Relaxed crystal structures

Mg3Co3(AsO4)4 (P21/c), relaxed in r2SCAN+U:
{"group": "P2_1/c", "cell": {"a": 8.397, "b": 5.074, "c": 15.932, "beta": 111.61}, "sites": [["Mg", "2a", 0, 0, 0], ["Mg", "4e", 0.3244, 0.0489, 0.2912], ["Co", "2d", 0.5, 0, 0.5], ["Co", "4e", 0.195, 0.5008, 0.3706], ["As", "4e", 0.038, 0.0128, 0.646], ["As", "4e", 0.4127, 0.5041, 0.6025], ["O", "4e", 0.0198, 0.6827, 0.6273], ["O", "4e", 0.0935, 0.1776, 0.5722], ["O", "4e", 0.1573, 0.6041, 0.8499], ["O", "4e", 0.1873, 0.0991, 0.7488], ["O", "4e", 0.2448, 0.5741, 0.5088], ["O", "4e", 0.3977, 0.5985, 0.6985], ["O", "4e", 0.4259, 0.205, 0.9081], ["O", "4e", 0.5021, 0.6986, 0.8931]]}

CoAsO4 (P3121), relaxed in r2SCAN+U:
{"group": "P3_121", "cell": {"a": 5.132, "c": 11.345}, "sites": [["Co", "3a", 0.4522, 0, "1/3"], ["As", "3b", 0.4637, 0, "5/6"], ["O", "6c", 0.3873, 0.3078, 0.3817], ["O", "6c", 0.4235, 0.2961, 0.8702]]}

CoSi2O6 (C2), relaxed in r2SCAN+U:
{"group": "C2", "cell": {"a": 8.89, "b": 4.943, "c": 5.553, "beta": 90.59}, "sites": [["Co", "2a", 0, 0.465, 0], ["Si", "4c", 0.2309, 0.77, 0.6603], ["O", "4c", 0.1455, 0.2595, 0.1218], ["O", "4c", 0.0701, 0.6743, 0.7658], ["O", "4c", 0.7839, 0.0738, 0.4439]]}

SiO2 (P3221), relaxed in r2SCAN+U:
{"group": "P3_221", "cell": {"a": 4.922, "c": 5.418}, "sites": [["Si", "3a", 0.4692, 0, "2/3"], ["O", "6c", 0.4133, 0.2687, 0.7848]]}

CsCoSiO4 (Pna21), relaxed in r2SCAN+U:
{"group": "Pna2_1", "cell": {"a": 9.336, "b": 9.346, "c": 5.463}, "sites": [["Cs", "4a", 0.4947, 0.2027, 0.75], ["Co", "4a", 0.1759, 0.0901, 0.2358], ["Si", "4a", 0.309, 0.4177, 0.2413], ["O", "4a", 0.9808, 0.1039, 0.2571], ["O", "4a", 0.2363, 0.2708, 0.1429], ["O", "4a", 0.2328, 0.0453, 0.5503], ["O", "4a", 0.254, 0.9628, 0.0104]]}

CoAsO4 (I41md), relaxed in r2SCAN+U:
{"group": "I4_1md", "cell": {"a": 6.149, "c": 5.677}, "sites": [["Co", "4a", 0, 0, 0], ["As", "4a", 0, 0, 0.4877], ["O", "8b", 0, 0.1908, 0.7369], ["O", "8b", 0, 0.1927, 0.2533]]}

CoGe2O6 (P42/mnm), relaxed in r2SCAN+U:
{"group": "P4_2/mnm", "cell": {"a": 4.354, "c": 8.642}, "sites": [["Co", "2a", 0, 0, 0], ["Ge", "4e", 0, 0, 0.3326], ["O", "4f", 0.3029, 0.3029, 0], ["O", "8j", 0.307, 0.307, 0.3335]]}

Co2Ge3SbO12 (Cmm2), relaxed in r2SCAN+U:
{"group": "Cmm2", "cell": {"a": 6.227, "b": 6.293, "c": 8.76}, "sites": [["Co", "2a", 0, 0, 0], ["Sb", "2a", 0, 0, 0.3403], ["Ge", "2a", 0, 0, 0.6777], ["Co", "2b", 0, 0.5, 0.511], ["Ge", "2b", 0, 0.5, 0.1667], ["Ge", "2b", 0, 0.5, 0.836], ["O", "4d", 0.3037, 0, 0.0028], ["O", "4d", 0.3138, 0, 0.3348], ["O", "4d", 0.3057, 0, 0.6773], ["O", "4e", 0, 0.196, 0.5138], ["O", "4e", 0, 0.1973, 0.1638], ["O", "4e", 0, 0.1919, 0.8407]]}

Co2Ge3TaO12 (Cmm2), relaxed in r2SCAN+U:
{"group": "Cmm2", "cell": {"a": 6.257, "b": 6.321, "c": 8.728}, "sites": [["Co", "2a", 0, 0, 0], ["Ta", "2a", 0, 0, 0.3393], ["Ge", "2a", 0, 0, 0.6777], ["Co", "2b", 0, 0.5, 0.5092], ["Ge", "2b", 0, 0.5, 0.166], ["Ge", "2b", 0, 0.5, 0.8352], ["O", "4d", 0.3031, 0, 0.0018], ["O", "4d", 0.3131, 0, 0.3329], ["O", "4d", 0.3055, 0, 0.6761], ["O", "4e", 0, 0.1959, 0.5125], ["O", "4e", 0, 0.2007, 0.1648], ["O", "4e", 0, 0.1918, 0.8406]]}

Co2Ge3SbO12 (P21), relaxed in r2SCAN+U:
{"group": "P2_1", "cell": {"a": 4.846, "b": 12.969, "c": 5.362, "beta": 90.02}, "sites": [["Co", "2a", 0.2541, 0, 0.8938], ["Co", "2a", 0.7517, -0.0012, 0.6116], ["Sb", "2a", 0.7447, 0.1673, 0.0953], ["Ge", "2a", 0.7618, 0.8415, 0.0987], ["Ge", "2a", 0.2516, 0.8438, 0.4034], ["Ge", "2a", 0.2498, 0.1655, 0.4256], ["O", "2a", 0.4095, 0.0893, 0.1502], ["O", "2a", 0.0815, 0.9136, 0.1381], ["O", "2a", 0.5856, 0.9155, 0.3697], ["O", "2a", 0.9255, 0.0896, 0.3773], ["O", "2a", 0.9243, 0.0762, 0.8547], ["O", "2a", 0.5876, 0.9243, 0.8615], ["O", "2a", 0.0827, 0.9226, 0.6408], ["O", "2a", 0.4287, 0.0811, 0.6512], ["O", "2a", 0.5677, 0.265, 0.8624], ["O", "2a", 0.9123, 0.7468, 0.8605], ["O", "2a", 0.4269, 0.7481, 0.6221], ["O", "2a", 0.0724, 0.2583, 0.6409]]}

Co3Ge5Sb2O20 (Cmm2), relaxed in r2SCAN+U:
{"group": "Cmm2", "cell": {"a": 6.249, "b": 6.304, "c": 14.671}, "sites": [["Ge", "2a", 0, 0, 0], ["Sb", "2a", 0, 0, 0.2006], ["Ge", "2a", 0, 0, 0.4042], ["Sb", "2a", 0, 0, 0.604], ["Ge", "2a", 0, 0, 0.8085], ["Co", "2b", 0, 0.5, 0.0988], ["Ge", "2b", 0, 0.5, 0.3066], ["Co", "2b", 0, 0.5, 0.502], ["Ge", "2b", 0, 0.5, 0.7092], ["Co", "2b", 0, 0.5, 0.905], ["O", "4d", 0.3075, 0, 1.0001], ["O", "4d", 0.3134, 0, 0.2045], ["O", "4d", 0.3043, 0, 0.4021], ["O", "4d", 0.3135, 0, 0.6076], ["O", "4d", 0.3054, 0, 0.8051], ["O", "4e", 0, 0.1958, 0.0971], ["O", "4e", 0, 0.1967, 0.3063], ["O", "4e", 0, 0.1962, 0.5006], ["O", "4e", 0, 0.1964, 0.7096], ["O", "4e", 0, 0.1963, 0.9035]]}
